Relaxed structures: Pnma BiF3(101) on Fd-3m Ge(111)

1 cell of BiF3(101) on 4 of Ge(111), with [010] along [1-21]; the film is strained by −0.8% and −3.0% in the plane and +2.2% along its normal. The learned potential PET-MAD placed the film on the substrate, for up to three pairs of terminations. DFT then relaxed up to 6 Å on each side of the interface, with the rest of the substrate held and the rest of the film rigid, and the same atoms of each slab alone.

The interface (20 Bi, 60 F, 56 Ge and 4 H atoms), relaxed in r2SCAN+rVV10:
140
Lattice="0 6.9296 0 -8.0016 0 0 0 0 56" pbc="T T F"
H -5.991 1.156 6.578
H -1.99 1.156 6.578
H -7.991 4.621 6.578
H -3.99 4.621 6.578
Ge -5.992 1.157 8.119
Ge -1.992 1.157 8.119
Ge -7.993 4.622 8.119
Ge -3.992 4.622 8.119
Ge -7.994 2.312 8.899
Ge -3.993 2.312 8.899
Ge -5.993 5.776 8.899
Ge -1.992 5.776 8.899
Ge -7.994 2.311 11.344
Ge -3.993 2.311 11.344
Ge -5.994 5.775 11.344
Ge -1.993 5.775 11.344
Ge -7.995 0.001 12.166
Ge -3.994 0.001 12.166
Ge -5.994 3.465 12.166
Ge -1.994 3.465 12.166
Ge -4.001 0 14.615
Ge 0 0 14.615
Ge -6.001 3.465 14.615
Ge -2 3.465 14.615
Ge -6.001 1.155 15.431
Ge -2 1.155 15.431
Ge -4.001 4.62 15.431
Ge 0 4.62 15.431
Ge -6.001 1.155 17.881
Ge -2 1.155 17.881
Ge -4.001 4.62 17.881
Ge 0 4.62 17.881
Ge -4.001 2.31 18.698
Ge 0 2.31 18.698
Ge -6.001 5.775 18.698
Ge -2 5.775 18.698
Ge -4.001 2.31 21.148
Ge 0 2.31 21.148
Ge -6.001 5.775 21.148
Ge -2 5.775 21.148
Ge -4.001 0 21.965
Ge 0 0 21.965
Ge -6.001 3.465 21.965
Ge -2 3.465 21.965
Ge -4.008 0.002 24.444
Ge -5.984 3.464 24.407
Ge -2.018 3.475 24.406
Ge -8 6.928 24.41
Ge -6.017 1.162 25.25
Ge -1.991 1.167 25.221
Ge -7.997 4.592 25.189
Ge -4.005 4.616 25.309
Ge -7.988 4.435 27.618
Ge -6.199 1.212 27.705
Ge -1.845 1.257 27.675
Ge -4.074 4.631 27.829
Ge -1.924 5.79 28.171
Ge -4.026 2.191 28.313
Ge -6.156 5.802 28.457
Ge -0.018 2.347 28.989
F -1.399 5.959 30.014
F -3.976 1.895 30.187
F -4.053 6.076 30.821
Bi -6.193 5.964 31.239
F -2.431 3.696 31.359
F -5.702 3.792 31.473
F -6.027 1.33 31.873
Bi -2.191 5.767 32.118
F -0.669 0.627 32.181
F -0.152 4.756 32.304
Bi -4.095 2.525 32.446
Bi -7.797 2.501 32.984
F -3.775 0.341 33.256
F -3.96 4.664 33.317
F -1.972 2.601 33.801
F -6.209 6.033 34.116
F -5.7 2.618 34.194
F -1.807 5.904 34.509
F -0.057 1.243 34.862
F -0.04 3.816 34.979
Bi -4.202 6.035 35.252
F -3.588 1.314 35.746
F -3.583 3.825 35.796
Bi -7.832 5.995 35.768
F -5.911 0.359 36.302
Bi -1.645 2.565 36.278
F -5.921 4.756 36.294
Bi -5.343 2.568 36.783
F -1.456 0.363 37.021
F -1.447 4.767 37.028
F -7.654 2.555 37.548
F -3.839 6.037 37.718
F -3.308 2.567 38.088
F -7.495 6.048 38.262
F -5.71 1.3 38.774
F -5.715 3.836 38.772
Bi -1.805 6.031 39.012
F -1.231 1.302 39.522
F -1.229 3.847 39.525
Bi -5.501 6.034 39.527
Bi -7.298 2.565 40.031
F -3.574 4.756 40.046
F -3.563 0.359 40.055
Bi -2.995 2.568 40.536
F -7.11 0.363 40.773
F -7.101 4.767 40.781
F -5.306 2.555 41.3
F -1.492 6.037 41.47
F -0.96 2.567 41.841
F -5.147 6.048 42.014
F -3.362 1.3 42.526
F -3.367 3.836 42.524
Bi -7.459 6.031 42.764
F -6.885 1.302 43.274
F -6.883 3.847 43.277
Bi -3.153 6.034 43.279
F -1.246 0.363 43.794
Bi -4.96 2.566 43.76
F -1.238 4.771 43.79
Bi -0.739 2.566 44.354
F -4.748 0.366 44.55
F -4.75 4.773 44.55
F -2.924 2.569 44.906
F -7.1 6.028 45.239
F -6.512 2.568 45.737
F -2.794 6.032 45.866
F -0.999 1.275 46.267
F -1.008 3.866 46.266
Bi -5.202 6.031 46.452
F -4.457 1.243 47.048
F -4.453 3.898 47.058
Bi -0.946 6.031 47.159
F -6.814 0.372 47.724
F -6.815 4.762 47.716
Bi -2.421 2.564 47.853
Bi -6.133 2.564 47.969
F -2.143 0.405 48.51
F -2.131 4.728 48.515
F -0.387 2.563 48.746
F -4.192 2.557 49.322

The strained slab of Pnma BiF3(101) alone (20 Bi and 60 F atoms), relaxed in r2SCAN+rVV10:
80
Lattice="0 6.9296 0 -8.0016 0 0 0 0 33.6" pbc="T T F"
F -0.672 6.029 7.311
F -4.397 6.025 7.862
F -2.676 1.242 8.123
F -2.668 3.859 8.122
Bi -6.686 6.016 8.619
Bi -2.387 6.016 8.776
F -6.011 1.274 8.882
F -6.011 3.828 8.881
Bi -3.864 2.554 9.44
F -0.333 0.407 9.53
F -0.337 4.702 9.543
Bi -7.607 2.554 10.128
F -3.828 0.393 10.339
F -3.816 4.71 10.35
F -2.033 2.556 10.737
F -6.323 6.018 10.838
F -5.729 2.551 11.337
F -1.888 6.012 11.653
F -0.056 1.29 12.021
F -0.069 3.819 12.014
Bi -4.064 6.021 12.235
F -3.575 1.298 12.783
F -3.576 3.812 12.784
Bi -7.848 6.019 12.824
F -5.923 0.347 13.319
Bi -1.656 2.553 13.295
F -5.933 4.744 13.31
Bi -5.354 2.556 13.8
F -1.468 0.351 14.037
F -1.459 4.755 14.045
F -7.666 2.543 14.565
F -3.851 6.025 14.734
F -3.32 2.555 15.105
F -7.506 6.036 15.278
F -5.722 1.288 15.79
F -5.727 3.824 15.788
Bi -1.817 6.019 16.029
F -1.243 1.289 16.538
F -1.241 3.835 16.541
Bi -5.513 6.022 16.543
Bi -7.31 2.553 17.047
F -3.575 0.347 17.071
F -3.585 4.744 17.062
Bi -3.006 2.556 17.552
F -7.122 0.351 17.79
F -7.113 4.755 17.797
F -5.318 2.543 18.317
F -1.503 6.025 18.486
F -0.972 2.555 18.857
F -5.159 6.036 19.03
F -3.374 1.288 19.543
F -3.379 3.824 19.541
Bi -7.471 6.019 19.781
F -6.896 1.289 20.291
F -6.895 3.835 20.294
Bi -3.165 6.022 20.296
F -1.258 0.351 20.811
Bi -4.971 2.554 20.777
F -1.25 4.759 20.806
Bi -0.751 2.554 21.371
F -4.76 0.354 21.566
F -4.762 4.76 21.566
F -2.936 2.557 21.922
F -7.112 6.015 22.255
F -6.524 2.555 22.753
F -2.806 6.019 22.883
F -1.01 1.263 23.284
F -1.02 3.854 23.283
Bi -5.214 6.019 23.468
F -4.468 1.231 24.065
F -4.465 3.885 24.074
Bi -0.958 6.018 24.175
F -6.826 0.36 24.741
F -6.827 4.75 24.733
Bi -2.433 2.551 24.87
Bi -6.144 2.551 24.985
F -2.155 0.393 25.526
F -2.143 4.715 25.531
F -0.399 2.55 25.763
F -4.204 2.544 26.339
